Relaxed structures from a DFT study of these cases:
- H2 adsorbed on β-Si3N4(0001) with 6.0 OH and 6.0 NH per nm², carrying the product of O-H* + MoO2(acac)2 → O-MoO2(acac)* + Hacac
- the reaction MoO2(acac)* + H2 → MoHO2* + Hacac on β-Si3N4(0001) with 6.0 OH and 6.0 NH per nm², carrying the product of O-H* + MoO2(acac)2 → O-MoO2(acac)* + Hacac
- the reaction MoO2(acac)* + H2 → MoHO(OH)(acac)* on β-Si3N4(0001) with 6.0 OH and 6.0 NH per nm², carrying the product of O-H* + MoO2(acac)2 → O-MoO2(acac)* + Hacac

They can include metastable forms and reference structures, such as a clean host or a free molecule. Learned potentials proposed many of the starting structures, and made any amorphous part.

A slab (C5H44MoN60O13Si45), relaxed in r2SCAN+rVV10 with the first 60 atoms held:
168
Lattice="13.1581 0 0 -6.5791 11.3953 0 0 0 27.5" pbc="T T F"
H 10.907 0.976 6
H 6.859 1.361 6
H 1.971 1.461 6
H 4.328 4.775 6
H 0.28 5.159 6
H 8.55 5.26 6
H -2.251 8.573 6
H 6.859 8.958 6
H 1.971 9.058 6
H 4.546 1.866 6.36
H -0.657 2.727 6.36
H 9.269 3.005 6.359
H -2.033 5.664 6.36
H 5.922 6.525 6.36
H 2.689 6.803 6.359
H 4.546 9.463 6.36
H -0.657 10.323 6.36
H -3.89 10.602 6.359
N 8.772 0 7.197
Si 10.487 0.212 7.197
Si 7.731 1.379 7.197
Si 1.52 2.207 7.197
N -0.203 2.392 7.197
N 4.609 2.426 7.197
N 8.752 2.779 7.197
N 2.193 3.798 7.197
Si 3.908 4.011 7.197
Si 1.152 5.177 7.197
Si 8.099 6.006 7.197
N -1.97 6.225 7.197
N 6.376 6.191 7.197
N 2.173 6.577 7.197
N -4.386 7.597 7.197
Si -2.672 7.809 7.197
Si 7.731 8.975 7.197
Si 1.52 9.804 7.197
N -0.203 9.989 7.197
N 4.609 10.023 7.197
N -4.406 10.375 7.197
N 4.386 0 8.649
N 10.985 1.02 8.649
N 1.97 1.372 8.649
N 6.783 1.406 8.649
Si 5.059 1.591 8.649
Si -1.152 2.42 8.649
Si 9.251 3.586 8.649
N -2.193 3.799 8.649
N 4.406 4.818 8.649
N 0.203 5.205 8.649
N 8.549 5.171 8.649
Si -1.52 5.389 8.649
Si 5.427 6.218 8.649
Si 2.672 7.384 8.649
N 4.386 7.597 8.649
N -2.173 8.617 8.649
N 1.97 8.969 8.649
N 6.782 9.003 8.649
Si 5.059 9.188 8.649
Si -1.152 10.017 8.649
Si -3.908 11.183 8.649
Si 10.492 0.193 10.095
Si 7.74 1.388 10.098
Si 1.507 2.209 10.1
N -0.22 2.391 10.099
N 4.615 2.417 10.098
N 8.765 2.789 10.099
N 2.187 3.8 10.124
Si 3.907 4.003 10.098
Si 1.158 5.192 10.096
Si 8.09 6.01 10.096
N -1.962 6.209 10.097
N 6.361 6.185 10.098
N 2.181 6.591 10.097
N -4.382 7.599 10.114
Si -2.664 7.798 10.101
Si 7.739 8.985 10.101
Si 1.501 9.805 10.098
N -0.223 9.998 10.101
N 4.617 10.003 10.101
N -4.397 10.391 10.102
N 2.192 11.393 10.119
N 10.988 0.992 11.547
N 0.216 5.229 11.548
N 8.559 5.187 11.538
N 1.939 8.972 11.55
N 6.799 8.993 11.546
N 1.958 1.385 11.559
N 6.799 1.426 11.551
Si 5.077 1.592 11.559
Si -1.173 2.399 11.554
Si 9.244 3.608 11.557
N 4.38 4.814 11.551
Si -1.508 5.388 11.56
Si 5.423 6.201 11.564
Si 2.67 7.406 11.556
N -2.157 8.594 11.551
Si 5.087 9.173 11.563
Si -1.169 10.009 11.565
Si -3.919 11.192 11.573
N 4.383 0.008 11.663
N -2.192 3.795 11.665
N 4.385 7.592 11.653
N 6.44 6.174 12.924
N -4.441 10.323 12.937
Si 10.471 0.208 13.01
Si 7.729 1.36 13.016
Si 1.518 2.211 13.004
N -0.176 2.412 12.955
N 4.567 2.467 12.95
N 8.755 2.736 12.967
Si 3.888 4.034 13.008
Si 1.146 5.171 13.009
Si 8.121 6.015 13.009
N -2.01 6.246 12.97
N 2.183 6.535 12.964
Si -2.689 7.836 13.026
Si 7.722 8.941 13.028
Si 1.535 9.816 13.015
N -0.167 10.025 12.968
N 4.571 10.036 12.958
N 8.772 0.001 13.147
N -4.378 7.591 13.149
N 2.175 3.8 13.172
H 9.531 2.638 13.62
H -0.49 3.1 13.635
H -2.516 5.629 13.607
H 2.955 6.45 13.624
H -0.482 10.723 13.64
H 4.236 1.848 13.684
H 4.162 9.411 13.651
H 5.964 6.382 13.793
H -3.939 10.543 13.789
H -0.59 5.805 14.148
H 8.431 4.23 14.216
H 1.859 8.027 14.218
H -1.285 8.981 14.245
O 10.94 1.061 14.325
O 6.778 1.31 14.345
H 11.869 1.34 14.27
O 4.363 4.948 14.289
O 0.155 5.19 14.311
O 8.646 5.173 14.314
O -2.191 8.651 14.345
O 2.042 8.976 14.323
H 6.107 9.623 14.333
O 1.955 1.404 14.371
H 6.109 2.004 14.404
O 6.782 8.932 14.358
H 4.319 4.432 15.11
H -1.982 3.807 15.198
O 3.935 2.627 15.803
O 0.291 2.676 16.007
Mo 2.314 2.132 16.09
H 10.843 2.529 16.347
C -1.895 3.532 16.253
C -0.454 3.517 16.63
H 10.693 4.243 16.845
O 2.37 0.807 17.117
O 2.263 3.67 17.433
C 0.024 4.375 17.617
C 1.363 4.416 17.968
H -0.664 5.056 18.094
H 2.599 6.035 18.531
C 1.875 5.364 18.998
H 1.077 5.947 19.448
H 2.41 4.806 19.768
H -3.058 9.5 21.837
H -2.436 9.873 21.989

A slab (C5H44MoN60O13Si45), relaxed in r2SCAN+rVV10 with the first 60 atoms held:
168
Lattice="13.1581 0 0 -6.5791 11.3953 0 0 0 27.5" pbc="T T F"
H 10.907 0.976 6
H 6.859 1.361 6
H 1.971 1.461 6
H 4.328 4.775 6
H 0.28 5.159 6
H 8.55 5.26 6
H -2.251 8.573 6
H 6.859 8.958 6
H 1.971 9.058 6
H 4.546 1.866 6.36
H -0.657 2.727 6.36
H 9.269 3.005 6.359
H -2.033 5.664 6.36
H 5.922 6.525 6.36
H 2.689 6.803 6.359
H 4.546 9.463 6.36
H -0.657 10.323 6.36
H -3.89 10.602 6.359
N 8.772 0 7.197
Si 10.487 0.212 7.197
Si 7.731 1.379 7.197
Si 1.52 2.207 7.197
N -0.203 2.392 7.197
N 4.609 2.426 7.197
N 8.752 2.779 7.197
N 2.193 3.798 7.197
Si 3.908 4.011 7.197
Si 1.152 5.177 7.197
Si 8.099 6.006 7.197
N -1.97 6.225 7.197
N 6.376 6.191 7.197
N 2.173 6.577 7.197
N -4.386 7.597 7.197
Si -2.672 7.809 7.197
Si 7.731 8.975 7.197
Si 1.52 9.804 7.197
N -0.203 9.989 7.197
N 4.609 10.023 7.197
N -4.406 10.375 7.197
N 4.386 0 8.649
N 10.985 1.02 8.649
N 1.97 1.372 8.649
N 6.783 1.406 8.649
Si 5.059 1.591 8.649
Si -1.152 2.42 8.649
Si 9.251 3.586 8.649
N -2.193 3.799 8.649
N 4.406 4.818 8.649
N 0.203 5.205 8.649
N 8.549 5.171 8.649
Si -1.52 5.389 8.649
Si 5.427 6.218 8.649
Si 2.672 7.384 8.649
N 4.386 7.597 8.649
N -2.173 8.617 8.649
N 1.97 8.969 8.649
N 6.782 9.003 8.649
Si 5.059 9.188 8.649
Si -1.152 10.017 8.649
Si -3.908 11.183 8.649
Si 10.492 0.193 10.096
Si 7.74 1.388 10.098
Si 1.507 2.209 10.099
N -0.22 2.392 10.099
N 4.615 2.417 10.098
N 8.766 2.789 10.099
N 2.187 3.8 10.123
Si 3.907 4.003 10.098
Si 1.158 5.192 10.097
Si 8.09 6.01 10.096
N -1.962 6.209 10.097
N 6.361 6.185 10.098
N 2.181 6.591 10.097
N -4.382 7.599 10.114
Si -2.664 7.798 10.101
Si 7.739 8.985 10.101
Si 1.501 9.805 10.098
N -0.223 9.998 10.1
N 4.616 10.003 10.101
N -4.397 10.391 10.101
N 2.193 11.393 10.119
N 10.989 0.992 11.547
N 0.216 5.23 11.549
N 8.558 5.186 11.538
N 1.939 8.972 11.549
N 6.798 8.994 11.545
N 1.958 1.384 11.557
N 6.799 1.426 11.551
Si 5.077 1.592 11.559
Si -1.172 2.4 11.555
Si 9.245 3.608 11.558
N 4.381 4.813 11.55
Si -1.508 5.389 11.561
Si 5.423 6.201 11.564
Si 2.669 7.406 11.556
N -2.158 8.594 11.551
Si 5.087 9.172 11.562
Si -1.17 10.009 11.565
Si -3.919 11.192 11.573
N 4.384 0.008 11.663
N -2.191 3.796 11.666
N 4.384 7.591 11.653
N 6.44 6.174 12.924
N -4.441 10.322 12.935
Si 10.472 0.208 13.009
Si 7.729 1.361 13.016
Si 1.52 2.212 13.002
N -0.174 2.411 12.957
N 4.568 2.467 12.95
N 8.756 2.736 12.967
Si 3.888 4.033 13.007
Si 1.147 5.17 13.009
Si 8.121 6.015 13.009
N -2.009 6.247 12.971
N 2.182 6.536 12.965
Si -2.69 7.837 13.027
Si 7.721 8.941 13.027
Si 1.535 9.816 13.015
N -0.167 10.025 12.967
N 4.57 10.034 12.96
N 8.773 0.001 13.146
N -4.379 7.59 13.149
N 2.176 3.799 13.166
H 9.532 2.638 13.62
H -0.487 3.1 13.636
H -2.513 5.631 13.609
H 2.955 6.449 13.624
H 4.15 9.41 13.646
H -0.483 10.722 13.64
H 4.236 1.848 13.684
H 5.965 6.386 13.792
H -3.941 10.543 13.788
H 8.433 4.229 14.215
H -0.582 5.801 14.161
H 1.864 8.027 14.215
O 10.942 1.062 14.323
O 6.779 1.308 14.345
H 11.871 1.341 14.265
O 4.362 4.947 14.289
O 0.16 5.182 14.315
O 8.647 5.173 14.314
O -2.198 8.655 14.346
H -1.29 8.98 14.255
O 2.044 8.976 14.321
H 6.089 9.611 14.312
O 1.964 1.399 14.362
H 6.11 2.002 14.405
O 6.777 8.933 14.354
H 4.311 4.433 15.11
H -1.93 3.829 15.229
O 3.928 2.626 15.808
O 0.316 2.641 16.021
Mo 2.329 2.072 16.101
H 10.86 2.516 16.328
C -1.862 3.515 16.274
C -0.428 3.463 16.673
H -2.43 4.212 16.884
O 2.429 0.696 17.057
O 2.264 3.501 17.559
C 0.043 4.261 17.712
C 1.37 4.238 18.112
H -0.644 4.926 18.212
H 2.643 5.76 18.847
C 1.869 5.091 19.228
H 1.074 5.675 19.683
H -3.479 9.267 19.655
H 2.342 4.456 19.98
H -2.948 9.578 20.069

A slab (C5H42MoN60O13Si45), relaxed in r2SCAN+rVV10 with the first 60 atoms held:
166
Lattice="13.1581 0 0 -6.5791 11.3953 0 0 0 27.5" pbc="T T F"
H 10.907 0.976 6
H 6.859 1.361 6
H 1.971 1.461 6
H 4.328 4.775 6
H 0.28 5.159 6
H 8.55 5.26 6
H -2.251 8.573 6
H 6.859 8.958 6
H 1.971 9.058 6
H 4.546 1.866 6.36
H -0.657 2.727 6.36
H 9.269 3.005 6.359
H -2.033 5.664 6.36
H 5.922 6.525 6.36
H 2.689 6.803 6.359
H 4.546 9.463 6.36
H -0.657 10.323 6.36
H -3.89 10.602 6.359
N 8.772 0 7.197
Si 10.487 0.212 7.197
Si 7.731 1.379 7.197
Si 1.52 2.207 7.197
N -0.203 2.392 7.197
N 4.609 2.426 7.197
N 8.752 2.779 7.197
N 2.193 3.798 7.197
Si 3.908 4.011 7.197
Si 1.152 5.177 7.197
Si 8.099 6.006 7.197
N -1.97 6.225 7.197
N 6.376 6.191 7.197
N 2.173 6.577 7.197
N -4.386 7.597 7.197
Si -2.672 7.809 7.197
Si 7.731 8.975 7.197
Si 1.52 9.804 7.197
N -0.203 9.989 7.197
N 4.609 10.023 7.197
N -4.406 10.375 7.197
N 4.386 0 8.649
N 10.985 1.02 8.649
N 1.97 1.372 8.649
N 6.783 1.406 8.649
Si 5.059 1.591 8.649
Si -1.152 2.42 8.649
Si 9.251 3.586 8.649
N -2.193 3.799 8.649
N 4.406 4.818 8.649
N 0.203 5.205 8.649
N 8.549 5.171 8.649
Si -1.52 5.389 8.649
Si 5.427 6.218 8.649
Si 2.672 7.384 8.649
N 4.386 7.597 8.649
N -2.173 8.617 8.649
N 1.97 8.969 8.649
N 6.782 9.003 8.649
Si 5.059 9.188 8.649
Si -1.152 10.017 8.649
Si -3.908 11.183 8.649
Si 10.492 0.193 10.096
Si 7.74 1.388 10.098
Si 1.507 2.209 10.099
N -0.22 2.392 10.099
N 4.615 2.417 10.097
N 8.766 2.789 10.099
N 2.187 3.8 10.125
Si 3.907 4.003 10.099
Si 1.158 5.192 10.097
Si 8.09 6.01 10.096
N -1.962 6.209 10.098
N 6.361 6.185 10.098
N 2.181 6.591 10.097
N -4.382 7.599 10.114
Si -2.664 7.799 10.101
Si 7.739 8.985 10.101
Si 1.501 9.805 10.098
N -0.223 9.998 10.1
N 4.616 10.003 10.101
N -4.397 10.391 10.101
N 2.193 11.393 10.119
N 10.988 0.993 11.547
N 0.216 5.229 11.549
N 8.558 5.186 11.538
N 1.939 8.972 11.549
N 6.799 8.994 11.545
N 1.959 1.385 11.557
N 6.799 1.425 11.551
Si 5.078 1.593 11.558
Si -1.172 2.4 11.555
Si 9.244 3.608 11.558
N 4.378 4.815 11.55
Si -1.508 5.388 11.561
Si 5.423 6.202 11.564
Si 2.67 7.406 11.556
N -2.158 8.595 11.551
Si 5.087 9.173 11.563
Si -1.17 10.009 11.565
Si -3.918 11.192 11.573
N 4.384 0.009 11.662
N -2.192 3.795 11.666
N 4.384 7.592 11.653
N 4.57 2.47 12.946
N 6.44 6.176 12.922
N -4.442 10.324 12.935
Si 10.472 0.209 13.01
Si 7.728 1.36 13.017
Si 1.519 2.209 13.004
N -0.174 2.411 12.955
N 8.754 2.737 12.968
Si 3.89 4.035 13.009
Si 1.146 5.17 13.011
Si 8.121 6.016 13.009
N -2.011 6.247 12.97
N 2.183 6.534 12.965
Si -2.69 7.838 13.027
Si 7.721 8.942 13.027
Si 1.535 9.816 13.015
N -0.166 10.025 12.967
N 4.571 10.036 12.96
N 8.773 0.001 13.145
N -4.379 7.592 13.149
N 2.176 3.798 13.18
H 9.53 2.638 13.62
H -0.49 3.094 13.64
H -2.513 5.63 13.608
H 2.957 6.446 13.623
H 4.152 9.411 13.646
H -0.483 10.722 13.64
H 4.258 1.855 13.69
H 5.965 6.388 13.791
H -3.949 10.552 13.79
H 8.433 4.23 14.213
H -0.588 5.807 14.153
H 1.866 8.024 14.207
O 10.938 1.064 14.324
O 6.781 1.303 14.348
H 11.869 1.338 14.278
O 4.363 4.955 14.286
O 0.155 5.19 14.312
O 8.646 5.173 14.313
O -2.196 8.654 14.346
H -1.288 8.98 14.252
O 2.043 8.974 14.319
H 6.09 9.613 14.313
O 1.958 1.403 14.371
H 6.122 2.002 14.434
O 6.777 8.934 14.355
H 4.333 4.444 15.11
H -2.031 3.8 15.259
O 3.977 2.605 15.774
O 0.294 2.699 16
Mo 2.335 2.186 16.063
C -1.9 3.508 16.305
H 10.871 2.492 16.394
C -0.447 3.534 16.629
H 10.687 4.192 16.927
O 2.342 0.923 17.167
O 2.308 3.841 17.251
C 0.05 4.439 17.567
C 1.404 4.567 17.814
H -0.637 5.108 18.061
H 2.535 6.316 18.174
C 1.939 5.601 18.745
H 1.144 6.131 19.264
H 2.611 5.13 19.464

A slab (C5H42MoN60O13Si45), relaxed in r2SCAN+rVV10 with the first 60 atoms held:
166
Lattice="13.1581 0 0 -6.5791 11.3953 0 0 0 27.5" pbc="T T F"
H 10.907 0.976 6
H 6.859 1.361 6
H 1.971 1.461 6
H 4.328 4.775 6
H 0.28 5.159 6
H 8.55 5.26 6
H -2.251 8.573 6
H 6.859 8.958 6
H 1.971 9.058 6
H 4.546 1.866 6.36
H -0.657 2.727 6.36
H 9.269 3.005 6.359
H -2.033 5.664 6.36
H 5.922 6.525 6.36
H 2.689 6.803 6.359
H 4.546 9.463 6.36
H -0.657 10.323 6.36
H -3.89 10.602 6.359
N 8.772 0 7.197
Si 10.487 0.212 7.197
Si 7.731 1.379 7.197
Si 1.52 2.207 7.197
N -0.203 2.392 7.197
N 4.609 2.426 7.197
N 8.752 2.779 7.197
N 2.193 3.798 7.197
Si 3.908 4.011 7.197
Si 1.152 5.177 7.197
Si 8.099 6.006 7.197
N -1.97 6.225 7.197
N 6.376 6.191 7.197
N 2.173 6.577 7.197
N -4.386 7.597 7.197
Si -2.672 7.809 7.197
Si 7.731 8.975 7.197
Si 1.52 9.804 7.197
N -0.203 9.989 7.197
N 4.609 10.023 7.197
N -4.406 10.375 7.197
N 4.386 0 8.649
N 10.985 1.02 8.649
N 1.97 1.372 8.649
N 6.783 1.406 8.649
Si 5.059 1.591 8.649
Si -1.152 2.42 8.649
Si 9.251 3.586 8.649
N -2.193 3.799 8.649
N 4.406 4.818 8.649
N 0.203 5.205 8.649
N 8.549 5.171 8.649
Si -1.52 5.389 8.649
Si 5.427 6.218 8.649
Si 2.672 7.384 8.649
N 4.386 7.597 8.649
N -2.173 8.617 8.649
N 1.97 8.969 8.649
N 6.782 9.003 8.649
Si 5.059 9.188 8.649
Si -1.152 10.017 8.649
Si -3.908 11.183 8.649
Si 10.492 0.193 10.096
Si 7.74 1.388 10.098
Si 1.507 2.209 10.1
N -0.22 2.391 10.099
N 4.615 2.417 10.097
N 8.765 2.789 10.099
N 2.187 3.8 10.126
Si 3.907 4.003 10.098
Si 1.158 5.192 10.097
Si 8.09 6.01 10.096
N -1.962 6.209 10.098
N 6.361 6.185 10.098
N 2.181 6.591 10.097
N -4.382 7.599 10.114
Si -2.664 7.798 10.101
Si 7.739 8.985 10.101
Si 1.501 9.805 10.098
N -0.223 9.998 10.1
N 4.616 10.003 10.101
N -4.397 10.391 10.102
N 2.193 11.393 10.118
N 10.988 0.993 11.547
N 0.216 5.229 11.549
N 8.559 5.187 11.538
N 1.939 8.972 11.549
N 6.799 8.994 11.545
N 1.959 1.385 11.558
N 6.799 1.424 11.551
Si 5.078 1.593 11.558
Si -1.172 2.4 11.555
Si 9.244 3.608 11.558
N 4.378 4.816 11.55
Si -1.508 5.388 11.561
Si 5.423 6.202 11.564
Si 2.67 7.406 11.556
N -2.157 8.594 11.551
Si 5.087 9.173 11.563
Si -1.169 10.009 11.565
Si -3.918 11.192 11.573
N 4.384 0.009 11.662
N -2.192 3.795 11.666
N 4.385 7.592 11.653
N 4.569 2.47 12.945
N 6.441 6.175 12.922
N -4.442 10.324 12.936
Si 10.471 0.209 13.01
Si 7.728 1.36 13.017
Si 1.519 2.209 13.004
N -0.174 2.411 12.955
N 8.753 2.737 12.968
Si 3.89 4.035 13.009
Si 1.145 5.171 13.011
Si 8.121 6.016 13.009
N -2.01 6.247 12.971
N 2.184 6.534 12.965
Si -2.689 7.838 13.027
Si 7.721 8.942 13.027
Si 1.535 9.816 13.015
N -0.167 10.024 12.968
N 4.57 10.036 12.96
N 8.772 0.001 13.145
N -4.378 7.591 13.149
N 2.176 3.799 13.182
H 9.529 2.638 13.621
H -0.491 3.093 13.64
H -2.516 5.631 13.607
H 2.957 6.447 13.623
H 4.153 9.412 13.648
H -0.482 10.723 13.639
H 4.256 1.854 13.69
H 5.966 6.388 13.791
H -3.941 10.545 13.789
H -0.594 5.807 14.142
H 8.431 4.231 14.215
H 1.865 8.023 14.207
H -1.287 8.984 14.247
O 10.937 1.064 14.325
O 6.78 1.304 14.347
H 11.868 1.335 14.281
O 4.364 4.956 14.286
O 0.152 5.194 14.31
O 8.646 5.173 14.313
O -2.195 8.656 14.345
O 2.043 8.973 14.319
H 6.094 9.613 14.319
O 1.956 1.404 14.374
H 6.12 2.003 14.431
O 6.778 8.931 14.355
H 4.336 4.443 15.109
H -2.042 3.809 15.267
O 3.978 2.611 15.771
O 0.292 2.71 15.998
Mo 2.333 2.202 16.059
C -1.904 3.511 16.311
H 10.874 2.492 16.395
C -0.449 3.545 16.627
H 10.682 4.189 16.94
O 2.335 0.952 17.177
O 2.309 3.874 17.223
C 0.049 4.459 17.555
C 1.405 4.599 17.788
H -0.638 5.128 18.049
H 2.544 6.349 18.123
C 1.94 5.647 18.703
H 1.146 6.188 19.211
H 2.605 5.183 19.434
